Relaxed structures from a DFT study of C2H4 adsorbed on Al-terminated θ-CuAl2(001) precovered with 4.1 C2H5 per nm²

They can include metastable forms and reference structures, such as a clean host or a free molecule. Learned potentials proposed many of the starting structures, and made any amorphous part.

A slab (Al64C14Cu24H34), relaxed in rev-vdW-DF2 with the first 48 atoms held:
136
Lattice="12.0884 0 0 0 12.0884 0 0 0 25" pbc="T T F"
Al 3.979 0.957 6
Al 10.023 0.957 6
Al 0.957 2.065 6
Al 7.001 2.065 6
Al 5.088 3.979 6
Al 11.132 3.979 6
Al 2.065 5.088 6
Al 8.11 5.088 6
Al 3.979 7.001 6
Al 10.023 7.001 6
Al 0.957 8.11 6
Al 7.001 8.11 6
Al 5.088 10.023 6
Al 11.132 10.023 6
Al 2.065 11.132 6
Al 8.11 11.132 6
Cu 0 0 7.218
Cu 6.044 0 7.218
Cu 3.022 3.022 7.218
Cu 9.066 3.022 7.218
Cu 0 6.044 7.218
Cu 6.044 6.044 7.218
Cu 3.022 9.066 7.218
Cu 9.066 9.066 7.218
Al 2.065 0.957 8.435
Al 8.11 0.957 8.435
Al 5.088 2.065 8.435
Al 11.132 2.065 8.435
Al 0.957 3.979 8.435
Al 7.001 3.979 8.435
Al 3.979 5.088 8.435
Al 10.023 5.088 8.435
Al 2.065 7.001 8.435
Al 8.11 7.001 8.435
Al 5.088 8.11 8.435
Al 11.132 8.11 8.435
Al 0.957 10.023 8.435
Al 7.001 10.023 8.435
Al 3.979 11.132 8.435
Al 10.023 11.132 8.435
Cu 0 0 9.653
Cu 6.044 0 9.653
Cu 3.022 3.022 9.653
Cu 9.066 3.022 9.653
Cu 0 6.044 9.653
Cu 6.044 6.044 9.653
Cu 3.022 9.066 9.653
Cu 9.066 9.066 9.653
Al 9.984 0.947 10.737
Al 8.116 11.158 10.746
Al 3.989 0.952 10.825
Al 0.927 2.067 10.785
Al 5.101 3.968 10.774
Al 11.075 4.009 10.831
Al 8.129 5.116 10.846
Al 0.988 8.065 10.818
Al 7.001 8.14 10.786
Al 11.174 9.986 10.819
Al 2.079 11.108 10.823
Al 7.014 2.049 10.878
Al 2.09 5.115 10.861
Al 3.951 6.97 10.86
Al 10.007 6.988 10.851
Al 5.054 10.101 10.897
Cu 3.046 2.995 12.109
Cu 12.043 6 12.135
Cu 6.089 6.081 12.109
Cu 9.101 9.067 12.122
Cu 0.023 12.004 12.116
Cu 6.005 0.094 12.2
Cu 9.034 3.043 12.154
Cu 3.011 9.098 12.18
Al 2.235 0.75 12.96
Al 0.927 3.793 12.979
Al 6.815 3.846 12.987
Al 5.172 8.241 12.965
Al 11.269 8.269 13.013
Al 9.809 11.368 12.973
Al 11.103 1.926 13.055
Al 7.075 10.155 13.085
Al 4.209 4.847 13.277
Al 1.724 7.342 13.385
Al 7.742 7.447 13.465
Al 7.892 1.176 13.597
Al 4.821 1.917 13.597
Al 10.492 4.557 13.576
Al 1.131 10.214 13.576
Al 4.173 10.956 13.588
C 3.657 5.696 15.008
C 2.269 6.363 15.046
H 1.481 5.595 15.158
H 4.444 6.446 15.202
C 7.924 7.177 15.435
C 4.586 10.656 15.547
C 8.025 1.551 15.576
C 4.485 2.027 15.594
H 8.956 2.146 15.632
H 2.47 2.889 15.598
C 10.353 4.713 15.574
H 8.223 6.142 15.647
C 1.008 10.458 15.58
H 11.746 0.094 15.669
H 5.073 8.53 15.664
H 10.911 10.615 15.665
H 5.627 10.992 15.693
H 2.491 1.132 15.816
H 3.759 4.945 15.814
H 6.891 7.269 15.817
H 9.878 8.12 15.776
H 7.22 2.223 15.913
H 4.997 2.957 15.902
H 9.312 4.477 15.854
H 10.522 5.768 15.851
H 2.166 7.023 15.928
H 3.374 8.896 16.019
H 8.505 9.212 16.003
H 1.06 9.44 16.007
H 1.882 11.003 15.969
C 11.808 11.143 16.037
H 5.033 1.209 16.089
C 3.032 2.063 16.067
H 11.148 2.739 16.132
H 0.277 4.021 16.136
C 4.402 9.265 16.144
H 3.962 11.381 16.097
C 8.841 8.172 16.151
H 8.907 11.717 16.153
C 11.308 3.807 16.361
C 8.137 0.337 16.501
H 7.19 11.868 16.564
H 11.721 11.181 17.137
H 2.951 2.195 17.161
H 8.879 7.992 17.239
H 4.633 9.24 17.223
H 11.175 3.931 17.449
H 8.407 0.628 17.53

A slab (Al64C14Cu24H34), relaxed in rev-vdW-DF2 with the first 48 atoms held:
136
Lattice="12.0884 0 0 0 12.0884 0 0 0 25" pbc="T T F"
Al 3.979 0.957 6
Al 10.023 0.957 6
Al 0.957 2.065 6
Al 7.001 2.065 6
Al 5.088 3.979 6
Al 11.132 3.979 6
Al 2.065 5.088 6
Al 8.11 5.088 6
Al 3.979 7.001 6
Al 10.023 7.001 6
Al 0.957 8.11 6
Al 7.001 8.11 6
Al 5.088 10.023 6
Al 11.132 10.023 6
Al 2.065 11.132 6
Al 8.11 11.132 6
Cu 0 0 7.218
Cu 6.044 0 7.218
Cu 3.022 3.022 7.218
Cu 9.066 3.022 7.218
Cu 0 6.044 7.218
Cu 6.044 6.044 7.218
Cu 3.022 9.066 7.218
Cu 9.066 9.066 7.218
Al 2.065 0.957 8.435
Al 8.11 0.957 8.435
Al 5.088 2.065 8.435
Al 11.132 2.065 8.435
Al 0.957 3.979 8.435
Al 7.001 3.979 8.435
Al 3.979 5.088 8.435
Al 10.023 5.088 8.435
Al 2.065 7.001 8.435
Al 8.11 7.001 8.435
Al 5.088 8.11 8.435
Al 11.132 8.11 8.435
Al 0.957 10.023 8.435
Al 7.001 10.023 8.435
Al 3.979 11.132 8.435
Al 10.023 11.132 8.435
Cu 0 0 9.653
Cu 6.044 0 9.653
Cu 3.022 3.022 9.653
Cu 9.066 3.022 9.653
Cu 0 6.044 9.653
Cu 6.044 6.044 9.653
Cu 3.022 9.066 9.653
Cu 9.066 9.066 9.653
Al 9.99 0.949 10.738
Al 8.12 11.163 10.744
Al 3.986 0.953 10.817
Al 0.921 2.067 10.786
Al 5.098 3.967 10.77
Al 11.067 4.01 10.839
Al 0.988 8.069 10.813
Al 7.004 8.139 10.783
Al 11.175 9.988 10.815
Al 2.079 11.107 10.815
Al 7.013 2.05 10.874
Al 2.088 5.115 10.863
Al 8.13 5.113 10.852
Al 3.951 6.97 10.861
Al 10.007 6.988 10.855
Al 5.06 10.101 10.891
Cu 3.037 2.994 12.103
Cu 12.041 6.001 12.138
Cu 6.089 6.077 12.105
Cu 9.107 9.068 12.121
Cu 0.028 12 12.126
Cu 5.999 0.098 12.191
Cu 9.027 3.036 12.168
Cu 3.029 9.103 12.175
Al 2.249 0.733 12.952
Al 0.919 3.786 12.978
Al 6.797 3.835 12.986
Al 5.182 8.24 12.961
Al 11.282 8.282 13.012
Al 9.809 11.368 12.978
Al 11.087 1.912 13.076
Al 7.08 10.157 13.078
Al 4.204 4.847 13.272
Al 1.74 7.34 13.367
Al 7.752 7.438 13.451
Al 7.878 1.168 13.597
Al 4.794 1.924 13.607
Al 10.496 4.55 13.59
Al 1.171 10.206 13.573
Al 4.21 10.956 13.606
C 3.675 5.716 15.001
C 2.292 6.39 15.039
H 1.502 5.628 15.168
H 4.468 6.467 15.174
C 7.916 7.161 15.421
H 2.376 2.988 15.487
C 7.771 1.433 15.596
C 4.363 2.06 15.589
C 10.337 4.708 15.587
H 8.254 6.137 15.632
C 1.11 10.398 15.583
C 4.668 10.678 15.563
H 11.912 0.068 15.727
H 2.336 1.235 15.739
H 5.208 8.565 15.679
H 11.02 10.625 15.701
H 5.703 11.045 15.703
H 7.695 2.516 15.802
H 3.783 4.979 15.817
H 6.876 7.206 15.79
H 9.829 8.174 15.798
H 6.826 0.993 15.949
H 4.907 2.963 15.924
H 9.322 4.368 15.856
H 10.394 5.776 15.857
H 2.197 7.067 15.909
H 9.911 1.206 16.022
C 2.893 2.156 15.994
H 3.504 8.889 16.049
H 8.413 9.216 15.998
H 1.144 9.368 15.985
H 2.005 10.912 15.963
H 4.84 1.221 16.115
H 11.374 2.845 16.136
C 11.94 11.11 16.074
H 4.027 11.385 16.117
H 0.31 4.283 16.218
C 8.783 8.188 16.154
C 4.524 9.283 16.164
H 8.972 11.814 16.25
C 8.939 0.821 16.369
C 11.375 3.916 16.392
H 2.769 2.312 17.081
H 8.807 8.01 17.242
H 4.764 9.266 17.242
H 11.868 11.128 17.176
H 8.875 1.033 17.451
H 11.184 3.993 17.476

A slab (Al64C14Cu24H34), relaxed in rev-vdW-DF2 with the first 48 atoms held:
136
Lattice="12.0884 0 0 0 12.0884 0 0 0 25" pbc="T T F"
Al 3.979 0.957 6
Al 10.023 0.957 6
Al 0.957 2.065 6
Al 7.001 2.065 6
Al 5.088 3.979 6
Al 11.132 3.979 6
Al 2.065 5.088 6
Al 8.11 5.088 6
Al 3.979 7.001 6
Al 10.023 7.001 6
Al 0.957 8.11 6
Al 7.001 8.11 6
Al 5.088 10.023 6
Al 11.132 10.023 6
Al 2.065 11.132 6
Al 8.11 11.132 6
Cu 0 0 7.218
Cu 6.044 0 7.218
Cu 3.022 3.022 7.218
Cu 9.066 3.022 7.218
Cu 0 6.044 7.218
Cu 6.044 6.044 7.218
Cu 3.022 9.066 7.218
Cu 9.066 9.066 7.218
Al 2.065 0.957 8.435
Al 8.11 0.957 8.435
Al 5.088 2.065 8.435
Al 11.132 2.065 8.435
Al 0.957 3.979 8.435
Al 7.001 3.979 8.435
Al 3.979 5.088 8.435
Al 10.023 5.088 8.435
Al 2.065 7.001 8.435
Al 8.11 7.001 8.435
Al 5.088 8.11 8.435
Al 11.132 8.11 8.435
Al 0.957 10.023 8.435
Al 7.001 10.023 8.435
Al 3.979 11.132 8.435
Al 10.023 11.132 8.435
Cu 0 0 9.653
Cu 6.044 0 9.653
Cu 3.022 3.022 9.653
Cu 9.066 3.022 9.653
Cu 0 6.044 9.653
Cu 6.044 6.044 9.653
Cu 3.022 9.066 9.653
Cu 9.066 9.066 9.653
Al 5.152 9.944 10.733
Al 10.029 0.988 10.793
Al 6.984 2.064 10.802
Al 5.06 3.994 10.832
Al 2.079 5.076 10.776
Al 8.073 5.092 10.803
Al 9.998 7.007 10.768
Al 0.94 8.135 10.785
Al 11.137 10.034 10.794
Al 2.056 11.102 10.839
Al 8.121 11.173 10.801
Al 4.009 0.961 10.855
Al 0.925 2.113 10.868
Al 11.114 3.976 10.92
Al 4.002 6.988 10.861
Al 7.036 8.034 10.888
Cu 9.008 3.037 12.126
Cu 12.043 6.056 12.116
Cu 3.021 9.01 12.114
Cu 9.041 9.074 12.134
Cu 0.005 12.072 12.138
Cu 6.097 0.047 12.157
Cu 3.066 3 12.154
Cu 6 6.047 12.236
Al 2.148 0.826 12.989
Al 6.762 3.752 13.003
Al 9.741 5.373 12.991
Al 2.183 6.835 12.98
Al 11.273 8.304 12.988
Al 6.814 9.89 12.996
Al 4.032 11.046 13.016
Al 9.847 11.272 13.003
Al 10.816 1.777 13.337
Al 1.226 4.256 13.3
Al 1.176 10.155 13.512
Al 7.915 1.179 13.574
Al 4.15 4.849 13.594
Al 7.861 7.273 13.613
Al 4.869 7.962 13.575
Al 4.81 1.761 13.658
C 11.342 2.735 15.02
C 0.621 3.438 15.018
H 10.533 3.478 15.144
H 1.415 2.707 15.244
C 4.411 8.12 15.54
C 1.175 10.121 15.528
C 4.662 1.246 15.617
C 8.037 1.272 15.589
C 4.189 4.649 15.601
C 8.046 7.41 15.618
H 4.325 10.316 15.553
H 5.268 0.324 15.668
H 2.62 0.423 15.703
H 10.235 7.551 15.663
H 3.328 7.941 15.652
H 9.409 9.121 15.722
H 8.958 1.847 15.789
H 3.641 3.719 15.818
H 0.679 4.205 15.813
H 1.008 9.059 15.79
H 11.177 10.752 15.765
H 11.255 2.041 15.877
H 6.239 3.919 15.895
H 2.164 10.385 15.93
H 8.961 11.401 15.907
H 7.216 1.871 16.005
H 3.55 5.463 15.985
H 8.017 6.368 15.982
H 0.261 12.065 15.955
H 4.917 7.325 16.106
H 7.182 7.926 16.066
C 9.349 8.077 16.065
C 4.776 9.483 16.127
H 5.864 9.653 16.119
H 7.202 11.403 16.121
H 5.233 1.999 16.181
H 6.031 5.633 16.244
C 0.09 10.996 16.16
C 3.321 1.016 16.315
C 5.537 4.656 16.321
C 8.114 12 16.284
H 2.817 1.963 16.558
H 9.454 8.085 17.163
H 4.427 9.602 17.169
H 3.448 0.47 17.267
H 0.042 10.875 17.256
H 8.249 0.007 17.375
H 5.437 4.424 17.396

A slab (Al64C12Cu24H30), relaxed in rev-vdW-DF2 with the first 48 atoms held:
130
Lattice="12.0884 0 0 0 12.0884 0 0 0 25" pbc="T T F"
Al 3.979 0.957 6
Al 10.023 0.957 6
Al 0.957 2.065 6
Al 7.001 2.065 6
Al 5.088 3.979 6
Al 11.132 3.979 6
Al 2.065 5.088 6
Al 8.11 5.088 6
Al 3.979 7.001 6
Al 10.023 7.001 6
Al 0.957 8.11 6
Al 7.001 8.11 6
Al 5.088 10.023 6
Al 11.132 10.023 6
Al 2.065 11.132 6
Al 8.11 11.132 6
Cu 0 0 7.218
Cu 6.044 0 7.218
Cu 3.022 3.022 7.218
Cu 9.066 3.022 7.218
Cu 0 6.044 7.218
Cu 6.044 6.044 7.218
Cu 3.022 9.066 7.218
Cu 9.066 9.066 7.218
Al 2.065 0.957 8.435
Al 8.11 0.957 8.435
Al 5.088 2.065 8.435
Al 11.132 2.065 8.435
Al 0.957 3.979 8.435
Al 7.001 3.979 8.435
Al 3.979 5.088 8.435
Al 10.023 5.088 8.435
Al 2.065 7.001 8.435
Al 8.11 7.001 8.435
Al 5.088 8.11 8.435
Al 11.132 8.11 8.435
Al 0.957 10.023 8.435
Al 7.001 10.023 8.435
Al 3.979 11.132 8.435
Al 10.023 11.132 8.435
Cu 0 0 9.653
Cu 6.044 0 9.653
Cu 3.022 3.022 9.653
Cu 9.066 3.022 9.653
Cu 0 6.044 9.653
Cu 6.044 6.044 9.653
Cu 3.022 9.066 9.653
Cu 9.066 9.066 9.653
Al 9.989 0.953 10.746
Al 8.114 11.153 10.748
Al 3.999 0.943 10.833
Al 0.929 2.076 10.791
Al 5.128 3.925 10.763
Al 11.083 4.01 10.829
Al 2.08 5.098 10.784
Al 3.959 6.984 10.786
Al 0.949 8.123 10.787
Al 7.002 8.131 10.79
Al 11.141 10.021 10.836
Al 2.071 11.114 10.826
Al 7.042 2.019 10.892
Al 8.129 5.117 10.867
Al 10.012 6.99 10.881
Al 5.062 10.087 10.889
Cu 3.06 2.967 12.107
Cu 12.065 6.013 12.14
Cu 6.071 6.058 12.123
Cu 9.102 9.054 12.137
Cu 0.017 12.04 12.118
Cu 6.014 0.061 12.209
Cu 9.045 3.054 12.158
Cu 3 9.115 12.162
Al 2.243 0.748 12.97
Al 11.148 1.984 13.05
Al 6.772 3.83 12.989
Al 0.998 3.871 13.019
Al 5.115 8.186 12.983
Al 11.351 8.273 13.014
Al 9.799 11.374 12.981
Al 3.943 5.09 13.073
Al 2.09 6.984 13.096
Al 7.049 10.105 13.07
Al 7.72 7.424 13.465
Al 7.89 1.204 13.596
Al 4.838 1.907 13.592
Al 10.495 4.598 13.552
Al 1.126 10.206 13.559
Al 4.165 10.929 13.592
C 7.841 7.129 15.437
C 10.447 4.883 15.536
H 4.877 8.33 15.536
C 4.548 10.499 15.537
C 8.08 1.541 15.579
C 4.511 2.006 15.587
H 9.071 2.032 15.637
H 2.513 2.903 15.638
H 8.198 6.11 15.645
C 0.982 10.435 15.565
H 10.886 10.621 15.621
H 11.741 0.088 15.659
H 10.389 5.969 15.718
H 5.611 10.739 15.717
H 2.505 1.138 15.803
H 6.788 7.147 15.772
H 7.35 2.291 15.925
H 5.034 2.929 15.897
H 9.515 4.444 15.932
H 0.519 4.726 15.901
H 9.709 8.206 15.86
H 3.202 8.795 15.873
C 4.248 9.088 16.044
H 1.013 9.41 15.978
H 1.858 10.963 15.974
C 11.784 11.132 16.013
H 5.056 1.177 16.068
C 3.063 2.053 16.076
H 8.251 9.187 16.06
H 3.975 11.234 16.128
H 8.745 11.613 16.123
H 11.727 3.21 16.167
C 8.66 8.172 16.201
C 11.658 4.304 16.278
C 8.059 0.309 16.485
H 7.054 11.95 16.541
H 4.452 8.98 17.124
H 11.683 11.153 17.112
H 2.995 2.153 17.173
H 8.675 7.973 17.286
H 11.615 4.525 17.358
H 8.361 0.55 17.519
